Relaxed surfaces of Gd2Ni2Zn (P4/mbm)

Miller indices refer to the conventional cell with roughly a = 7.2 Å, c = 3.6 Å. A slab's termination, or an adsorbate's site, needn't be the most stable one. Unless it was free, the lattice is the bulk crystal's, which may come from another functional.

A (201) slab (16 Gd, 16 Ni and 8 Zn atoms), relaxed in r2SCAN:
40
Lattice="7.1227 0 0 0 10.3439 0 0 0 24.3639" pbc="T T F"
Ni 1.109 0.885 7.988
Gd 2.357 3.3 7.969
Ni 2.451 6.057 7.989
Gd 1.203 8.472 7.969
Zn 3.513 0.288 8.538
Zn 0.047 5.46 8.538
Gd 5.889 2.553 8.659
Gd 4.794 7.724 8.659
Ni 4.412 4.904 8.882
Ni 6.271 10.076 8.881
Ni 0.905 3.576 10.185
Ni 2.655 8.748 10.184
Gd 1.256 0.785 10.588
Gd 2.304 5.957 10.588
Zn 3.604 3.033 10.746
Zn 7.079 8.205 10.746
Gd 4.876 0.083 11.271
Gd 5.807 5.254 11.271
Ni 6.184 2.497 11.365
Ni 4.499 7.669 11.365
Ni 2.622 1.024 12.999
Ni 0.938 6.196 12.999
Gd 1.315 3.439 13.093
Gd 2.245 8.611 13.092
Zn 0.043 0.488 13.618
Zn 3.517 5.66 13.618
Gd 4.817 2.736 13.776
Gd 5.866 7.908 13.776
Ni 6.216 5.117 14.179
Ni 4.466 10.289 14.179
Ni 2.709 3.789 15.483
Ni 0.85 8.961 15.482
Gd 2.328 0.969 15.705
Gd 1.232 6.141 15.705
Zn 7.074 3.233 15.826
Zn 3.608 8.405 15.826
Gd 5.918 0.221 16.395
Ni 4.67 2.637 16.376
Gd 4.765 5.393 16.395
Ni 6.012 7.809 16.375
